Relaxed structures from a DFT study of Zn at the Σ9 (114)[1-10] symmetric tilt grain boundary in bcc Mo

They can include metastable forms and reference structures, such as a clean host or a free molecule. Learned potentials proposed many of the starting structures, and made any amorphous part.

A slab (144 Mo and 1 Zn atoms), relaxed in r2SCAN with the first 20 atoms held:
145
Lattice="8.9117 0 0 0 9.4523 0 0 0 38.85" pbc="T T F"
Mo 3.34 0.533 18.124
Mo 7.796 0.533 18.124
Mo 1.112 5.259 18.124
Mo 5.568 5.259 18.124
Mo 3.34 3.082 18.81
Mo 7.796 3.082 18.81
Mo 1.112 7.808 18.81
Mo 5.568 7.808 18.81
Mo 1.112 3.729 20.151
Mo 5.568 3.729 20.151
Mo 3.34 8.455 20.151
Mo 7.796 8.455 20.151
Mo 1.112 1.107 20.379
Mo 5.568 1.107 20.379
Mo 3.34 5.833 20.379
Mo 7.796 5.833 20.379
Mo 3.34 3.213 21.536
Mo 7.796 3.213 21.536
Mo 1.112 7.939 21.536
Mo 5.568 7.939 21.536
Zn 7.794 3.033 5.664
Mo 1.079 1.126 6.474
Mo 5.596 1.126 6.474
Mo 3.339 5.703 6.498
Mo 7.793 5.68 6.489
Mo 1.118 3.542 7.1
Mo 5.559 3.542 7.102
Mo 3.337 8.24 7.139
Mo 7.793 8.226 7.163
Mo 3.337 1.498 7.739
Mo 7.794 1.461 7.793
Mo 1.116 6.206 7.765
Mo 5.558 6.206 7.765
Mo 1.122 8.847 8.448
Mo 5.556 8.847 8.447
Mo 3.338 4.139 8.482
Mo 7.794 4.143 8.473
Mo 1.115 2.068 9.296
Mo 5.562 2.068 9.297
Mo 3.338 6.796 9.275
Mo 7.794 6.805 9.267
Mo 1.114 4.677 10.006
Mo 5.562 4.677 10.007
Mo 3.337 9.402 9.995
Mo 7.794 9.402 10.016
Mo 3.338 2.561 10.745
Mo 1.113 7.296 10.746
Mo 5.565 7.296 10.747
Mo 7.794 2.561 10.754
Mo 1.113 0.451 11.468
Mo 5.565 0.451 11.468
Mo 3.339 5.179 11.482
Mo 7.795 5.177 11.477
Mo 3.339 7.813 12.244
Mo 7.795 7.81 12.244
Mo 1.11 3.084 12.253
Mo 5.568 3.084 12.253
Mo 3.338 0.988 12.958
Mo 7.794 0.989 12.963
Mo 1.111 5.711 12.964
Mo 5.566 5.711 12.964
Mo 3.339 3.623 13.727
Mo 7.795 3.625 13.728
Mo 1.111 8.351 13.724
Mo 5.568 8.351 13.724
Mo 1.111 1.513 14.446
Mo 5.567 1.513 14.445
Mo 3.34 6.242 14.451
Mo 7.795 6.241 14.451
Mo 1.113 4.14 15.205
Mo 5.568 4.14 15.206
Mo 3.34 8.864 15.204
Mo 7.796 8.863 15.206
Mo 3.34 2.017 15.926
Mo 7.797 2.016 15.928
Mo 1.113 6.744 15.926
Mo 5.568 6.744 15.926
Mo 3.341 4.674 16.703
Mo 7.797 4.675 16.702
Mo 1.113 9.4 16.705
Mo 5.569 9.4 16.704
Mo 1.113 2.555 17.424
Mo 5.569 2.555 17.424
Mo 3.341 7.281 17.426
Mo 7.797 7.281 17.426
Mo 3.34 0.647 22.167
Mo 7.795 0.647 22.167
Mo 1.111 5.373 22.167
Mo 5.567 5.373 22.167
Mo 1.112 2.683 22.931
Mo 5.568 2.683 22.931
Mo 3.34 7.409 22.932
Mo 7.796 7.409 22.932
Mo 1.112 0.083 23.63
Mo 5.567 0.083 23.63
Mo 3.34 4.809 23.63
Mo 7.795 4.809 23.63
Mo 3.338 2.153 24.423
Mo 7.794 2.153 24.423
Mo 1.11 6.88 24.423
Mo 5.566 6.88 24.423
Mo 1.11 4.277 25.135
Mo 5.566 4.277 25.135
Mo 3.338 9.003 25.135
Mo 7.794 9.003 25.135
Mo 1.109 1.645 25.884
Mo 5.565 1.645 25.884
Mo 3.337 6.371 25.885
Mo 7.793 6.371 25.885
Mo 3.337 3.754 26.596
Mo 7.793 3.754 26.596
Mo 1.11 8.481 26.596
Mo 5.565 8.481 26.596
Mo 3.337 1.112 27.387
Mo 7.793 1.112 27.387
Mo 1.109 5.838 27.387
Mo 5.565 5.838 27.387
Mo 1.108 3.228 28.104
Mo 5.564 3.228 28.104
Mo 3.336 7.954 28.104
Mo 7.792 7.954 28.104
Mo 1.107 0.615 28.847
Mo 5.563 0.615 28.847
Mo 3.335 5.341 28.847
Mo 7.791 5.341 28.847
Mo 3.336 2.733 29.561
Mo 7.792 2.733 29.561
Mo 1.109 7.459 29.561
Mo 5.564 7.459 29.561
Mo 3.336 0.067 30.401
Mo 7.792 0.067 30.401
Mo 1.108 4.793 30.401
Mo 5.564 4.793 30.401
Mo 1.108 2.153 31.093
Mo 5.564 2.153 31.093
Mo 3.336 6.879 31.093
Mo 7.792 6.879 31.093
Mo 3.335 4.17 31.712
Mo 7.791 4.17 31.712
Mo 1.107 8.896 31.712
Mo 5.562 8.896 31.712
Mo 3.336 1.712 32.355
Mo 7.791 1.712 32.355
Mo 1.108 6.438 32.355
Mo 5.564 6.438 32.355

A slab (143 Mo and 1 Zn atoms), relaxed in r2SCAN with the first 20 atoms held:
144
Lattice="8.9117 0 0 0 9.4523 0 0 0 38.85" pbc="T T F"
Mo 3.34 0.533 18.124
Mo 7.796 0.533 18.124
Mo 1.112 5.259 18.124
Mo 5.568 5.259 18.124
Mo 3.34 3.082 18.81
Mo 7.796 3.082 18.81
Mo 1.112 7.808 18.81
Mo 5.568 7.808 18.81
Mo 1.112 3.729 20.151
Mo 5.568 3.729 20.151
Mo 3.34 8.455 20.151
Mo 7.796 8.455 20.151
Mo 1.112 1.107 20.379
Mo 5.568 1.107 20.379
Mo 3.34 5.833 20.379
Mo 7.796 5.833 20.379
Mo 3.34 3.213 21.536
Mo 7.796 3.213 21.536
Mo 1.112 7.939 21.536
Mo 5.568 7.939 21.536
Zn 1.111 0.932 6.46
Mo 5.565 1.091 6.482
Mo 3.334 5.804 6.506
Mo 7.8 5.801 6.505
Mo 5.566 3.54 7.136
Mo 3.296 8.273 7.149
Mo 7.837 8.273 7.149
Mo 1.109 3.573 7.184
Mo 3.4 1.509 7.783
Mo 7.732 1.508 7.782
Mo 1.11 6.211 7.766
Mo 5.565 6.263 7.756
Mo 5.566 8.864 8.444
Mo 3.331 4.163 8.456
Mo 7.802 4.164 8.456
Mo 1.11 8.811 8.523
Mo 1.111 2.083 9.221
Mo 5.567 2.088 9.283
Mo 3.348 6.812 9.293
Mo 7.785 6.812 9.293
Mo 1.11 4.709 10.019
Mo 5.565 4.693 9.999
Mo 3.342 9.432 10.007
Mo 7.789 9.433 10.007
Mo 3.331 2.583 10.754
Mo 7.802 2.583 10.754
Mo 1.11 7.307 10.753
Mo 5.566 7.305 10.751
Mo 1.111 0.468 11.473
Mo 5.566 0.468 11.469
Mo 3.337 5.192 11.477
Mo 7.796 5.192 11.477
Mo 1.111 3.089 12.226
Mo 5.567 3.096 12.237
Mo 3.336 7.829 12.248
Mo 7.797 7.829 12.247
Mo 3.34 1.001 12.962
Mo 7.794 1.002 12.962
Mo 1.11 5.722 12.975
Mo 5.566 5.729 12.96
Mo 3.341 3.635 13.73
Mo 7.792 3.635 13.73
Mo 1.111 8.36 13.721
Mo 5.567 8.365 13.727
Mo 1.112 1.524 14.448
Mo 5.567 1.521 14.448
Mo 3.341 6.249 14.449
Mo 7.794 6.249 14.449
Mo 1.112 4.145 15.197
Mo 5.568 4.145 15.198
Mo 3.339 8.873 15.206
Mo 7.796 8.873 15.206
Mo 3.34 2.026 15.925
Mo 7.797 2.026 15.926
Mo 5.568 6.748 15.929
Mo 1.112 6.75 15.933
Mo 3.34 4.679 16.707
Mo 7.798 4.679 16.707
Mo 1.113 9.406 16.701
Mo 5.569 9.406 16.703
Mo 1.113 2.558 17.427
Mo 5.569 2.559 17.424
Mo 3.34 7.285 17.423
Mo 7.798 7.285 17.423
Mo 3.34 0.647 22.167
Mo 7.796 0.647 22.167
Mo 1.112 5.373 22.167
Mo 5.568 5.373 22.167
Mo 1.113 2.683 22.931
Mo 5.569 2.684 22.932
Mo 3.341 7.41 22.931
Mo 7.797 7.41 22.931
Mo 1.112 0.083 23.63
Mo 5.568 0.083 23.63
Mo 3.34 4.809 23.63
Mo 7.796 4.809 23.63
Mo 3.339 2.154 24.423
Mo 7.795 2.154 24.423
Mo 1.111 6.88 24.423
Mo 5.567 6.88 24.423
Mo 1.111 4.277 25.135
Mo 5.567 4.277 25.135
Mo 3.339 9.003 25.135
Mo 7.795 9.003 25.135
Mo 1.111 1.646 25.885
Mo 5.567 1.646 25.885
Mo 3.339 6.372 25.885
Mo 7.794 6.372 25.885
Mo 3.339 3.755 26.596
Mo 7.795 3.755 26.596
Mo 1.111 8.481 26.596
Mo 5.567 8.481 26.596
Mo 3.338 1.113 27.387
Mo 7.794 1.113 27.388
Mo 1.11 5.839 27.388
Mo 5.566 5.839 27.388
Mo 1.11 3.229 28.104
Mo 5.566 3.228 28.104
Mo 3.338 7.955 28.104
Mo 7.794 7.955 28.104
Mo 1.109 0.616 28.847
Mo 5.565 0.616 28.847
Mo 3.337 5.342 28.847
Mo 7.793 5.342 28.847
Mo 3.338 2.734 29.561
Mo 7.794 2.734 29.561
Mo 1.11 7.46 29.561
Mo 5.566 7.46 29.561
Mo 3.338 0.068 30.401
Mo 7.794 0.068 30.401
Mo 1.11 4.794 30.401
Mo 5.566 4.794 30.401
Mo 1.11 2.154 31.093
Mo 5.566 2.154 31.093
Mo 3.338 6.88 31.093
Mo 7.794 6.88 31.093
Mo 3.337 4.171 31.712
Mo 7.793 4.171 31.712
Mo 1.109 8.897 31.712
Mo 5.565 8.897 31.713
Mo 3.338 1.713 32.356
Mo 7.794 1.713 32.356
Mo 1.11 6.439 32.356
Mo 5.566 6.439 32.356

A slab (143 Mo and 1 Zn atoms), relaxed in r2SCAN with the first 20 atoms held:
144
Lattice="8.9117 0 0 0 9.4523 0 0 0 38.85" pbc="T T F"
Mo 3.34 0.533 18.124
Mo 7.796 0.533 18.124
Mo 1.112 5.259 18.124
Mo 5.568 5.259 18.124
Mo 3.34 3.082 18.81
Mo 7.796 3.082 18.81
Mo 1.112 7.808 18.81
Mo 5.568 7.808 18.81
Mo 1.112 3.729 20.151
Mo 5.568 3.729 20.151
Mo 3.34 8.455 20.151
Mo 7.796 8.455 20.151
Mo 1.112 1.107 20.379
Mo 5.568 1.107 20.379
Mo 3.34 5.833 20.379
Mo 7.796 5.833 20.379
Mo 3.34 3.213 21.536
Mo 7.796 3.213 21.536
Mo 1.112 7.939 21.536
Mo 5.568 7.939 21.536
Mo 1.112 1.049 6.496
Mo 5.567 1.049 6.496
Mo 3.34 5.775 6.496
Mo 7.795 5.775 6.496
Mo 1.11 3.508 7.136
Mo 5.566 3.508 7.136
Mo 3.338 8.234 7.136
Mo 7.794 8.234 7.136
Mo 3.338 1.495 7.759
Mo 7.794 1.495 7.759
Mo 1.11 6.221 7.759
Mo 5.566 6.221 7.759
Mo 3.339 4.136 8.453
Mo 7.795 4.135 8.453
Mo 1.111 8.862 8.453
Mo 5.567 8.862 8.453
Mo 1.111 2.074 9.286
Mo 5.567 2.074 9.286
Mo 3.339 6.801 9.286
Mo 7.795 6.801 9.287
Mo 1.11 4.682 10.005
Mo 5.566 4.682 10.005
Mo 3.338 9.408 10.005
Mo 7.794 9.408 10.005
Mo 3.339 2.569 10.749
Mo 7.795 2.569 10.749
Mo 1.111 7.295 10.749
Mo 5.567 7.295 10.749
Mo 1.111 0.454 11.473
Mo 5.567 0.454 11.473
Mo 3.339 5.181 11.473
Mo 7.795 5.181 11.473
Mo 1.111 3.088 12.248
Mo 5.567 3.088 12.247
Mo 3.34 7.814 12.248
Mo 7.795 7.814 12.248
Mo 3.339 0.99 12.961
Mo 7.795 0.989 12.961
Mo 1.111 5.715 12.961
Mo 5.567 5.715 12.961
Mo 3.339 3.627 13.724
Mo 7.795 3.627 13.723
Mo 1.111 8.354 13.724
Mo 5.567 8.354 13.724
Mo 1.112 1.516 14.447
Mo 5.568 1.516 14.447
Mo 3.34 6.242 14.447
Mo 7.795 6.242 14.448
Mo 1.113 4.14 15.204
Mo 5.568 4.14 15.204
Mo 3.34 8.866 15.204
Mo 7.796 8.866 15.204
Mo 3.341 2.018 15.926
Mo 7.796 2.019 15.926
Mo 1.113 6.745 15.926
Mo 5.569 6.745 15.926
Mo 3.341 4.675 16.703
Mo 7.797 4.675 16.703
Mo 1.113 9.401 16.703
Mo 5.569 9.401 16.703
Mo 1.113 2.556 17.424
Mo 5.569 2.556 17.424
Mo 3.341 7.282 17.425
Mo 7.797 7.282 17.426
Mo 3.34 0.646 22.168
Mo 7.796 0.65 22.162
Mo 1.114 5.374 22.165
Mo 5.567 5.374 22.166
Mo 1.113 2.684 22.931
Mo 5.569 2.684 22.931
Mo 3.341 7.408 22.936
Mo 7.797 7.411 22.941
Mo 1.114 0.087 23.626
Mo 5.567 0.087 23.627
Mo 3.34 4.809 23.632
Mo 7.797 4.811 23.627
Mo 3.34 2.157 24.422
Mo 7.795 2.157 24.428
Mo 1.113 6.882 24.419
Mo 5.566 6.882 24.419
Mo 1.11 4.282 25.133
Mo 5.569 4.282 25.133
Mo 3.339 9.007 25.136
Mo 7.795 9.004 25.125
Mo 1.111 1.652 25.887
Mo 5.567 1.652 25.887
Mo 3.339 6.375 25.896
Mo 7.795 6.371 25.904
Mo 3.339 3.758 26.611
Mo 7.794 3.76 26.592
Mo 1.11 8.486 26.59
Mo 5.568 8.486 26.59
Mo 3.339 1.116 27.382
Mo 7.794 1.12 27.386
Mo 1.11 5.839 27.382
Mo 5.568 5.84 27.382
Mo 1.111 3.234 28.102
Mo 5.565 3.235 28.101
Mo 7.795 7.947 28.087
Mo 3.338 7.956 28.111
Mo 5.555 0.625 28.85
Mo 1.12 0.625 28.851
Mo 3.338 5.344 28.86
Mo 7.793 5.314 28.887
Mo 3.338 2.73 29.58
Mo 7.794 2.73 29.556
Mo 1.112 7.457 29.554
Mo 5.563 7.458 29.553
Mo 7.794 0.044 30.339
Mo 3.338 0.09 30.401
Mo 1.138 4.83 30.374
Mo 5.537 4.83 30.375
Mo 1.05 2.16 31.096
Mo 5.627 2.16 31.096
Mo 3.337 6.902 31.12
Mo 7.794 6.89 31.082
Mo 3.339 4.129 31.695
Mo 1.098 8.923 31.72
Mo 5.576 8.925 31.719
Zn 7.794 4.178 31.847
Mo 7.795 1.374 32.338
Mo 3.339 1.695 32.347
Mo 1.091 6.43 32.337
Mo 5.586 6.432 32.337
